Relaxed structures: P61 In2Se3(10-10) on F-43m GaAs(110)

1 cell of In2Se3(10-10) on 6 of GaAs(110), with [1-210] along [1-1-2]; the film is strained by +1.3% and −3.9% in the plane and +1.7% along its normal. The learned potential PET-MAD placed the film on the substrate, for up to three pairs of terminations. DFT then relaxed up to 6 Å on each side of the interface, with the rest of the substrate held and the rest of the film rigid, and the same atoms of each slab alone.

The interface (72 As, 72 Ga, 48 In and 72 Se atoms), relaxed in r2SCAN+rVV10:
264
Lattice="3.9949 5.6497 0 -15.9798 11.2994 0 0 0 61.44" pbc="T T F"
As -0.008 1.229 6.593
As -7.998 6.878 6.593
As -4.003 6.878 6.593
As -0.008 6.878 6.593
As -11.993 12.528 6.593
As -7.998 12.528 6.593
Ga -2.005 2.421 7.262
Ga -9.995 8.071 7.262
Ga -6 8.071 7.262
Ga -2.005 8.071 7.262
Ga -13.99 13.72 7.262
Ga -9.995 13.72 7.262
Ga -0.001 0.015 8.746
Ga -7.991 5.665 8.746
Ga -3.996 5.665 8.746
Ga -0.001 5.665 8.746
Ga -11.986 11.314 8.746
Ga -7.991 11.314 8.746
As -5.995 4.246 8.846
As -2 4.246 8.846
As 1.995 4.246 8.846
As -13.985 9.896 8.846
As -9.99 9.896 8.846
As -5.995 9.896 8.846
As -0.001 1.387 10.812
Ga -1.998 2.811 10.844
As -7.991 7.037 10.812
As -3.996 7.037 10.812
As -0.001 7.037 10.812
Ga -9.988 8.46 10.844
Ga -5.992 8.46 10.844
Ga -1.998 8.46 10.844
As -11.986 12.687 10.812
As -7.991 12.687 10.812
Ga -13.982 14.11 10.844
Ga -9.988 14.11 10.844
Ga 0 0 12.825
As -5.992 4.237 12.825
As -1.997 4.237 12.825
As 1.998 4.237 12.825
Ga -7.99 5.65 12.825
Ga -3.995 5.65 12.825
Ga 0 5.65 12.825
As -13.982 9.887 12.825
As -9.987 9.887 12.825
As -5.992 9.887 12.825
Ga -11.985 11.299 12.825
Ga -7.99 11.299 12.825
As 0 1.412 14.823
Ga -1.998 2.825 14.823
Ga 1.998 2.825 14.823
As -7.99 7.062 14.823
As -3.995 7.062 14.823
As 0 7.062 14.823
Ga -9.987 8.475 14.823
Ga -5.992 8.475 14.823
Ga -1.997 8.475 14.823
As -11.985 12.712 14.823
As -7.99 12.712 14.823
Ga -9.987 14.124 14.823
Ga 0 0 16.82
As -5.992 4.237 16.82
As -1.997 4.237 16.82
As 1.998 4.237 16.82
Ga -7.99 5.65 16.82
Ga -3.995 5.65 16.82
Ga 0 5.65 16.82
As -13.982 9.887 16.82
As -9.987 9.887 16.82
As -5.992 9.887 16.82
Ga -11.985 11.299 16.82
Ga -7.99 11.299 16.82
As 0 1.412 18.818
Ga -1.998 2.825 18.818
Ga 1.998 2.825 18.818
As -7.99 7.062 18.818
As -3.995 7.062 18.818
As 0 7.062 18.818
Ga -9.987 8.475 18.818
Ga -5.992 8.475 18.818
Ga -1.997 8.475 18.818
As -11.985 12.712 18.818
As -7.99 12.712 18.818
Ga -9.987 14.124 18.818
Ga 0 0 20.815
As -5.992 4.237 20.815
As -1.997 4.237 20.815
As 1.998 4.237 20.815
Ga -7.99 5.65 20.815
Ga -3.995 5.65 20.815
Ga 0 5.65 20.815
As -13.982 9.887 20.815
As -9.987 9.887 20.815
As -5.992 9.887 20.815
Ga -11.985 11.299 20.815
Ga -7.99 11.299 20.815
As 0 1.412 22.813
Ga -1.998 2.825 22.813
Ga 1.998 2.825 22.813
As -7.99 7.062 22.813
As -3.995 7.062 22.813
As 0 7.062 22.813
Ga -9.987 8.475 22.813
Ga -5.992 8.475 22.813
Ga -1.997 8.475 22.813
As -11.985 12.712 22.813
As -7.99 12.712 22.813
Ga -9.987 14.124 22.813
Ga -0.003 0.044 24.841
As -1.965 4.252 24.791
As 2.013 4.255 24.819
Ga -3.976 5.619 24.775
Ga 0.031 5.674 24.813
As -6.018 9.836 24.826
As -1.998 9.882 24.783
Ga -12.016 11.296 24.799
Ga -7.979 11.274 24.784
Ga -4.017 11.257 24.792
As -10.002 15.528 24.811
As -10 9.888 24.871
As -3.995 7.053 26.742
Ga -1.963 8.367 26.688
As -12.08 12.783 26.717
Ga -10.01 14.006 26.727
As 0.038 1.514 26.803
As -8.058 6.945 26.849
As 0.092 7.098 26.792
Ga -6.05 8.351 26.78
As -7.973 12.653 26.792
Ga -1.943 2.959 26.868
Ga -9.991 8.417 26.858
Ga 1.974 3.038 26.958
Ga -3.835 5.513 28.594
As -14.017 9.921 28.571
As -1.962 9.861 28.572
Ga 0.031 5.602 28.731
Ga 3.857 5.645 28.696
Ga -4.057 11.007 28.74
Ga -12.041 11.441 28.699
As -6.076 9.638 28.85
As -9.972 10.093 28.782
Ga -7.864 11.355 28.867
As -1.899 4.143 28.977
As 2.001 4.181 29.132
Se 0.447 7.36 30.648
Se -8.459 6.635 30.777
In -6.112 7.825 30.827
In -7.952 13.062 30.843
Se -10.082 14.672 30.816
Se 0.541 1.236 30.852
Se -4.107 6.195 30.98
In -1.229 9.326 30.982
In -12.94 11.746 31.081
Se -10.38 9.653 31.155
Se -1.415 4.172 32.617
Se 2.405 4.812 32.791
Se -2.991 8.938 32.803
In 0.17 6.221 32.926
In 0.88 2.669 33.004
In -5.053 10.89 33.035
In -8.64 9.999 33.154
Se -6.434 8.632 33.304
Se -7.525 12.31 33.322
Se -12.405 12.792 33.381
Se -4.111 5.82 34.767
Se -10.232 14.955 34.937
In 3.606 5.228 35.044
In -1.958 9.697 35.042
In -2.124 3.66 35.054
Se -0.029 7.536 35.134
Se -10.198 9.347 35.125
In -12.286 11 35.172
Se -8.052 6.023 35.295
Se 0.186 2.041 35.438
Se -6.977 8.762 37.043
Se 2.681 4.127 37.17
Se -1.309 5.027 37.175
In -3.559 6.391 37.201
Se -8.177 12.742 37.219
In -4.874 10.197 37.265
Se -2.636 8.8 37.424
In -9.347 10.432 37.416
In -10.786 14.082 37.393
Se -11.896 11.754 37.609
Se 0.815 7.176 38.9
Se 0.601 2.085 39.113
Se -5.087 5.826 39.183
In -1.603 3.522 39.265
In 3.14 5.548 39.294
In -7.268 7.76 39.434
In -6.944 12.939 39.457
Se -4.858 11.318 39.614
Se -10.278 15.455 39.55
Se -9.577 9.438 39.81
Se -2.151 8.609 41.109
In -0.066 6.638 41.292
In -3.969 6.779 41.333
Se -12.257 12.139 41.295
In 1.667 2.489 41.457
Se -1.845 4.761 41.496
Se -6.09 8.7 41.549
Se -8.263 12.139 41.541
In -10.295 13.817 41.524
Se 2.288 4.958 41.689
Se -4.98 11.587 43.39
Se 0.683 1.302 43.517
Se 0.688 7.852 43.522
In -1.562 9.215 43.548
In -6.871 7.372 43.612
Se -10.175 9.917 43.565
In -12.784 11.257 43.739
Se -4.634 5.975 43.771
In -7.35 13.257 43.763
Se -9.898 14.579 43.956
Se -1.182 4.351 45.247
Se 2.598 4.91 45.459
Se -3.09 8.651 45.53
In 1.143 2.723 45.641
In 0.395 6.347 45.611
In -8.941 10.114 45.803
In -5.27 10.585 45.781
Se -12.276 12.63 45.897
Se -6.856 8.493 45.96
Se -7.579 12.263 46.156
Se -4.148 5.784 47.456
In -2.063 3.813 47.639
Se -10.26 14.964 47.642
In -1.971 9.604 47.68
In 3.664 5.314 47.803
Se 0.152 7.586 47.843
Se -8.087 5.875 47.896
Se -10.26 9.314 47.888
In -12.293 10.992 47.871
Se 0.29 2.133 48.035
Se 2.671 4.078 49.827
In -3.546 6.448 49.846
Se -6.956 8.775 49.805
Se -1.331 4.983 49.871
In -4.875 10.26 50.005
Se -8.2 12.797 50.016
Se -2.617 8.844 50.127
In -9.264 10.408 50.12
In -10.766 14.043 50.067
Se -11.912 11.724 50.321
Se 0.773 7.029 51.341
Se 0.495 2.148 51.745
Se -4.98 5.813 51.817
In -1.899 3.484 51.903
In 3.097 5.567 51.912
In -7.215 7.848 52.273
Se -4.851 11.392 52.332
In -6.966 12.99 52.3
Se -10.483 15.35 52.338
Se -9.538 9.507 52.543
In -0.283 6.438 53.67
In -3.86 7.193 53.729
In -10.425 13.263 53.846
In -14.095 13.948 53.808
Se -2.061 4.603 54.16
Se 2.094 5.156 54.366
Se -1.713 8.428 54.367
Se -6.013 8.348 54.468
Se -8.175 12.485 54.517
Se -12.551 12.285 54.855

The strained slab of P61 In2Se3(10-10) alone (48 In and 72 Se atoms), relaxed in r2SCAN+rVV10:
120
Lattice="3.9949 5.6497 0 -15.9798 11.2994 0 0 0 38.4" pbc="T T F"
Se -5.293 6.446 6.867
Se -9.322 14.288 7.112
Se 0.306 7.972 7.285
Se -9.242 9.466 7.415
Se -5.363 11.347 7.377
Se -15.002 12.578 7.497
In -5.333 4.14 7.885
In -7.425 7.492 7.861
In -7.13 13.283 7.976
In -13.241 10.917 8.189
Se -1.345 4.463 9.197
Se 2.442 4.938 9.423
In 0.264 6.545 9.411
In 0.796 2.872 9.474
Se -3.102 8.755 9.454
Se -11.474 12.014 9.706
In -9.024 10.304 9.898
In -5.363 10.424 9.853
Se -6.94 8.419 10.253
Se -7.503 12.312 10.376
Se -4.175 5.797 11.436
In -2.117 3.824 11.626
Se -10.313 15.012 11.582
In 3.558 5.35 11.739
In -2.014 9.606 11.674
Se 0.094 7.593 11.772
Se 0.295 2.151 11.934
Se -8.106 5.847 11.887
In -12.205 10.847 11.895
Se -10.182 9.173 11.974
Se -6.987 8.766 13.721
Se 2.671 4.131 13.848
Se -1.319 5.031 13.853
In -3.569 6.395 13.879
In -4.883 10.201 13.943
Se -8.187 12.746 13.897
Se -2.646 8.804 14.102
In -9.357 10.436 14.094
In -10.796 14.086 14.071
Se -11.906 11.758 14.287
Se 0.806 7.18 15.578
Se 0.591 2.089 15.791
In -1.613 3.526 15.943
Se -5.097 5.83 15.861
In 3.13 5.552 15.972
In -7.278 7.764 16.112
In -6.954 12.943 16.135
Se -10.288 15.459 16.228
Se -4.868 11.322 16.292
Se -9.586 9.442 16.488
Se -2.16 8.613 17.787
In -0.076 6.642 17.97
In -3.979 6.783 18.011
Se -12.267 12.143 17.973
In 1.657 2.493 18.135
Se -1.855 4.765 18.174
Se -6.099 8.704 18.227
Se -8.272 12.143 18.219
In -10.305 13.821 18.202
Se 2.278 4.962 18.367
Se -4.99 11.591 20.068
Se 0.674 1.306 20.195
Se 0.678 7.856 20.2
In -1.571 9.219 20.226
Se -10.184 9.921 20.243
In -6.881 7.376 20.29
Se -4.643 5.979 20.449
In -12.793 11.261 20.418
In -7.359 13.261 20.441
Se -9.908 14.583 20.634
Se -1.192 4.355 21.925
Se 2.588 4.914 22.137
Se -3.1 8.655 22.208
In 1.133 2.727 22.319
In 0.385 6.351 22.289
In -8.951 10.119 22.481
In -5.28 10.589 22.459
Se -6.866 8.497 22.639
Se -12.286 12.634 22.575
Se -7.589 12.267 22.834
Se -4.158 5.788 24.134
In -2.073 3.817 24.317
Se -10.269 14.968 24.32
In -1.981 9.608 24.358
In 3.655 5.318 24.482
Se 0.143 7.59 24.521
In -12.303 10.997 24.549
Se -8.097 5.879 24.574
Se -10.27 9.318 24.566
Se 0.281 2.137 24.713
Se 2.661 4.082 26.505
Se -1.341 4.987 26.549
In -3.556 6.452 26.524
Se -6.966 8.779 26.483
In -4.884 10.264 26.683
Se -8.21 12.801 26.694
In -10.776 14.047 26.745
Se -2.627 8.848 26.805
In -9.274 10.412 26.798
Se -11.922 11.728 26.999
Se 0.763 7.033 28.019
Se 0.485 2.153 28.423
Se -4.99 5.817 28.495
In -1.909 3.488 28.581
In 3.087 5.571 28.59
In -7.225 7.852 28.951
Se -4.86 11.396 29.01
In -6.976 12.994 28.978
Se -10.493 15.354 29.016
Se -9.547 9.511 29.221
In -0.293 6.442 30.348
In -3.87 7.197 30.407
In 1.875 2.653 30.486
In -10.435 13.267 30.524
Se -2.071 4.607 30.838
Se 2.084 5.16 31.044
Se -1.723 8.432 31.045
Se -6.023 8.352 31.146
Se -8.184 12.489 31.195
Se -12.56 12.29 31.533

The interface (72 As, 72 Ga, 48 In and 72 Se atoms), relaxed in r2SCAN+rVV10:
264
Lattice="3.9949 5.6497 0 -15.9798 11.2994 0 0 0 64" pbc="T T F"
As -0.008 1.229 7.009
As -7.998 6.878 7.009
As -4.003 6.878 7.009
As -0.008 6.878 7.009
As -11.993 12.528 7.009
As -7.998 12.528 7.009
Ga -2.005 2.421 7.678
Ga -9.995 8.071 7.678
Ga -6 8.071 7.678
Ga -2.005 8.071 7.678
Ga -13.99 13.72 7.678
Ga -9.995 13.72 7.678
Ga -0.001 0.015 9.163
Ga -7.991 5.665 9.163
Ga -3.996 5.665 9.163
Ga -0.001 5.665 9.163
Ga -11.986 11.314 9.163
Ga -7.991 11.314 9.163
As -5.995 4.246 9.262
As -2 4.246 9.262
As 1.995 4.246 9.262
As -13.985 9.896 9.262
As -9.99 9.896 9.262
As -5.995 9.896 9.262
As -0.001 1.387 11.228
As -7.991 7.037 11.228
As -3.996 7.037 11.228
As -0.001 7.037 11.228
As -11.986 12.687 11.228
As -7.991 12.687 11.228
Ga -1.998 2.811 11.26
Ga -9.988 8.46 11.26
Ga -5.992 8.46 11.26
Ga -1.998 8.46 11.26
Ga -13.982 14.11 11.26
Ga -9.988 14.11 11.26
Ga 0 0 13.242
As -5.992 4.237 13.242
As -1.997 4.237 13.242
As 1.998 4.237 13.242
Ga -7.99 5.65 13.242
Ga -3.995 5.65 13.242
Ga 0 5.65 13.242
As -13.982 9.887 13.242
As -9.987 9.887 13.242
As -5.992 9.887 13.242
Ga -11.985 11.299 13.242
Ga -7.99 11.299 13.242
As 0 1.412 15.239
Ga -1.998 2.825 15.239
Ga 1.998 2.825 15.239
As -7.99 7.062 15.239
As -3.995 7.062 15.239
As 0 7.062 15.239
Ga -9.987 8.475 15.239
Ga -5.992 8.475 15.239
Ga -1.997 8.475 15.239
As -11.985 12.712 15.239
As -7.99 12.712 15.239
Ga -9.987 14.124 15.239
Ga 0 0 17.237
As -5.992 4.237 17.237
As -1.997 4.237 17.237
As 1.998 4.237 17.237
Ga -7.99 5.65 17.237
Ga -3.995 5.65 17.237
Ga 0 5.65 17.237
As -13.982 9.887 17.237
As -9.987 9.887 17.237
As -5.992 9.887 17.237
Ga -11.985 11.299 17.237
Ga -7.99 11.299 17.237
As 0 1.412 19.234
Ga -1.998 2.825 19.234
Ga 1.998 2.825 19.234
As -7.99 7.062 19.234
As -3.995 7.062 19.234
As 0 7.062 19.234
Ga -9.987 8.475 19.234
Ga -5.992 8.475 19.234
Ga -1.997 8.475 19.234
As -11.985 12.712 19.234
As -7.99 12.712 19.234
Ga -9.987 14.124 19.234
Ga 0 0 21.232
As -5.992 4.237 21.232
As -1.997 4.237 21.232
As 1.998 4.237 21.232
Ga -7.99 5.65 21.232
Ga -3.995 5.65 21.232
Ga 0 5.65 21.232
As -13.982 9.887 21.232
As -9.987 9.887 21.232
As -5.992 9.887 21.232
Ga -11.985 11.299 21.232
Ga -7.99 11.299 21.232
As 0 1.412 23.229
Ga -1.998 2.825 23.229
Ga 1.998 2.825 23.229
As -7.99 7.062 23.229
As -3.995 7.062 23.229
As 0 7.062 23.229
Ga -9.987 8.475 23.229
Ga -5.992 8.475 23.229
Ga -1.997 8.475 23.229
As -11.985 12.712 23.229
As -7.99 12.712 23.229
Ga -9.987 14.124 23.229
Ga 0.003 0.02 25.245
As -5.988 4.234 25.202
As -1.945 4.233 25.231
Ga -3.954 5.605 25.186
Ga 0.054 5.657 25.228
As -6.029 9.867 25.216
Ga -12.008 11.32 25.239
Ga -8.022 11.298 25.215
Ga -4.017 11.258 25.183
As 2.02 4.212 25.258
As -10.015 9.872 25.263
As -9.992 15.522 25.257
Ga -6.026 8.349 27.127
Ga -1.938 8.359 27.099
As -8.059 7.002 27.178
As -3.977 7.045 27.16
As 0.108 7.087 27.21
As -12.005 12.765 27.238
As -8.002 12.754 27.22
As 0.013 1.452 27.254
Ga -1.94 2.953 27.335
Ga -9.982 8.522 27.335
Ga -10.011 14.195 27.348
Ga 1.98 2.922 27.379
Ga -12.054 10.962 28.839
Ga -8.179 10.955 28.799
Ga -11.995 16.584 28.873
As -5.955 4.218 28.988
Ga -3.792 5.479 28.996
Ga -4.032 11.1 29.049
Ga 0.084 5.594 29.147
As -6.071 9.733 29.132
As 2.002 4.106 29.53
As -1.858 4.157 29.457
As -10.072 9.72 29.526
As -9.998 15.365 29.519
Se -8.488 6.731 31.024
Se 0.482 7.323 31.056
In -6.269 8.074 31.166
Se -4.396 6.242 31.379
In -1.404 9.056 31.363
Se -11.147 12.073 33.022
Se -7.126 13.021 33.203
Se -1.192 4.762 33.3
Se 3.257 4.948 33.256
In -5.09 11.104 33.284
In 1.059 6.169 33.36
Se -6.832 9.191 33.423
In -2.972 6.628 33.642
Se -2.697 9.194 33.551
In -8.87 11.117 33.6
Se -13.762 9.899 35.313
Se 0.912 2.597 35.523
Se -4.237 5.395 35.472
Se -8.117 6.399 35.5
In -11.726 11.472 35.472
In -0.218 0.206 35.595
In -10.351 7.855 35.623
In -1.61 3.835 35.745
Se 1.094 7.243 35.737
Se -9.401 10.2 36.004
Se -6.034 8.424 37.167
Se -2.254 8.983 37.38
In -4.457 10.42 37.532
Se -7.942 12.724 37.45
In -3.709 6.796 37.561
In -13.793 14.188 37.724
In -10.122 14.658 37.701
Se -1.148 5.404 37.817
Se -11.708 12.566 37.881
Se 3.549 5.037 38.077
Se -9 9.857 39.376
Se 0.868 7.738 39.562
In -6.915 7.886 39.559
In -10.818 8.027 39.6
In -5.183 3.737 39.724
Se 0.868 2.087 39.808
In -1.165 3.766 39.791
Se -12.939 9.948 39.816
Se -4.699 11.659 39.763
Se -4.561 6.206 39.956
Se -11.829 12.835 41.657
Se 2.951 5.515 41.833
Se -2.171 8.2 41.784
Se -6.161 9.1 41.789
In -8.411 10.463 41.815
In -9.726 14.27 41.879
In 1.781 3.205 42.03
In 0.342 6.856 42.007
Se -7.488 12.873 42.038
Se -0.768 4.528 42.223
Se -4.037 11.249 43.514
Se -4.251 6.158 43.727
Se -9.939 9.899 43.797
In -6.455 7.595 43.879
In -1.712 9.621 43.908
In -12.12 11.833 44.048
In -15.791 11.363 44.071
Se -3.145 2.579 44.164
Se -13.705 9.741 44.228
Se 1.551 2.212 44.424
Se -7.002 12.682 45.723
Se -1.129 4.913 45.909
In -4.918 10.711 45.906
In -8.821 10.852 45.947
In -3.185 6.562 46.071
In 0.833 6.591 46.138
Se -6.697 8.834 46.11
Se 2.865 4.912 46.155
Se -10.942 12.773 46.163
Se -2.564 9.031 46.303
Se -13.827 10.01 48.004
Se -4.169 5.375 48.131
Se -8.159 6.275 48.136
Se 0.953 2.69 48.179
In -10.408 7.639 48.162
In -11.723 11.445 48.226
In -0.217 0.381 48.376
In -1.656 4.031 48.353
Se -9.486 10.048 48.385
Se 1.229 7.353 48.57
Se -6.034 8.424 49.861
Se -2.254 8.983 50.073
Se -7.942 12.724 50.144
In -4.457 10.42 50.225
In -3.709 6.796 50.255
In -13.793 14.188 50.417
In -10.122 14.658 50.395
Se -1.148 5.404 50.511
Se -11.708 12.566 50.574
Se 3.549 5.037 50.77
Se 0.739 7.675 52.083
Se -9.043 9.951 52.146
In -10.61 7.917 52.22
In -6.861 8.067 52.334
In -1.316 3.683 52.417
In -5.284 3.835 52.445
Se -12.914 10.031 52.427
Se -4.572 11.681 52.432
Se 0.834 2.142 52.509
Se -4.415 6.224 52.659
Se -11.901 13.107 53.935
In -9.581 14.122 54.309
In -0.307 6.898 54.358
In 1.828 3.432 54.603
Se -7.39 12.844 54.634
Se -6.338 8.765 54.732
In -8.339 10.331 54.654
Se 2.56 5.938 54.792
Se -2.027 8.653 54.773
Se -0.84 4.435 54.885
In -11.918 11.708 56.114
In -15.375 11.527 56.187
Se -13.696 9.704 56.672
Se -9.794 10.598 56.816
Se -13.995 13.519 56.991

The strained slab of P61 In2Se3(10-10) alone (48 In and 72 Se atoms), relaxed in r2SCAN+rVV10:
120
Lattice="3.9949 5.6497 0 -15.9798 11.2994 0 0 0 40.32" pbc="T T F"
Se -3.902 10.837 7.148
Se 0.242 7.847 7.31
Se -4.205 6.169 7.47
In -6.478 7.151 7.953
In -1.512 9.477 8.02
Se -7.227 9.065 9.322
Se -6.938 12.766 9.253
Se 3.135 5.216 9.389
Se -11.324 12.482 9.361
Se -1.061 4.841 9.51
In 0.99 6.58 9.475
In -5.102 10.575 9.531
In -3.004 6.47 9.831
In -9.09 11.463 9.777
Se -2.825 8.996 10.202
Se -13.804 9.873 11.477
Se -8.204 6.299 11.617
Se 0.977 2.573 11.695
Se -4.252 5.321 11.712
In -10.371 7.817 11.718
In -11.851 11.499 11.689
In -0.372 0.283 11.787
In -1.479 3.868 11.922
Se 1.121 7.361 11.986
Se -9.461 10.201 12.044
Se -6.024 8.427 13.349
Se -2.244 8.986 13.561
Se -7.932 12.727 13.632
In -3.699 6.798 13.743
In -4.447 10.423 13.713
In -13.783 14.19 13.905
In -10.112 14.661 13.883
Se -1.138 5.406 13.999
Se -11.698 12.569 14.062
Se 3.559 5.039 14.258
Se -8.99 9.86 15.558
Se 0.878 7.741 15.744
In -6.905 7.889 15.74
In -10.808 8.03 15.782
In -5.173 3.74 15.905
Se -4.689 11.662 15.944
Se 0.878 2.09 15.99
In -1.155 3.769 15.973
Se -12.929 9.95 15.998
Se -4.551 6.209 16.137
Se -11.819 12.838 17.838
Se 2.961 5.518 18.014
Se -2.161 8.203 17.966
Se -6.151 9.103 17.97
In -8.401 10.466 17.997
In -9.716 14.272 18.061
In 1.791 3.208 18.211
In 0.352 6.858 18.188
Se -7.478 12.875 18.219
Se -0.758 4.53 18.405
Se -4.026 11.252 19.696
Se -4.241 6.161 19.908
Se -9.929 9.902 19.979
In -6.445 7.598 20.06
In -1.702 9.623 20.09
In -12.11 11.836 20.23
Se -3.135 2.582 20.346
In -15.781 11.365 20.252
Se -13.695 9.744 20.409
Se 1.561 2.215 20.605
Se -6.992 12.685 21.905
Se -1.119 4.916 22.091
In -4.908 10.714 22.087
In -8.811 10.855 22.129
Se 2.875 4.915 22.336
In -3.175 6.565 22.252
In 0.843 6.594 22.32
Se -6.687 8.837 22.291
Se -10.931 12.775 22.345
Se -2.554 9.034 22.484
Se -13.817 10.013 24.185
Se -4.159 5.378 24.313
Se -8.149 6.278 24.317
In -10.398 7.641 24.343
Se 0.963 2.693 24.361
In -11.713 11.447 24.407
In -1.646 4.033 24.535
In -0.207 0.383 24.558
Se -9.476 10.05 24.566
Se 1.239 7.355 24.752
Se -6.024 8.427 26.043
Se -2.244 8.986 26.255
Se -7.932 12.727 26.326
In -3.699 6.798 26.436
In -4.447 10.423 26.407
In -13.783 14.19 26.599
In -10.112 14.661 26.576
Se -1.138 5.406 26.693
Se -11.698 12.569 26.756
Se 3.559 5.039 26.952
Se 0.749 7.678 28.265
Se -9.032 9.953 28.327
In -10.6 7.919 28.402
In -6.851 8.07 28.515
In -1.306 3.685 28.598
In -5.274 3.838 28.627
Se -12.904 10.034 28.608
Se -4.562 11.684 28.614
Se 0.844 2.144 28.691
Se -4.404 6.226 28.84
Se -11.89 13.109 30.116
In -0.297 6.901 30.54
In -9.571 14.124 30.491
In 1.838 3.434 30.785
In -8.329 10.333 30.836
Se -7.38 12.847 30.816
Se -6.328 8.768 30.914
Se 2.57 5.941 30.974
Se -2.016 8.656 30.954
Se -0.83 4.438 31.067
In -11.908 11.711 32.296
In -15.365 11.529 32.368
Se -13.686 9.707 32.854
Se -9.784 10.6 32.997
Se -13.985 13.521 33.172
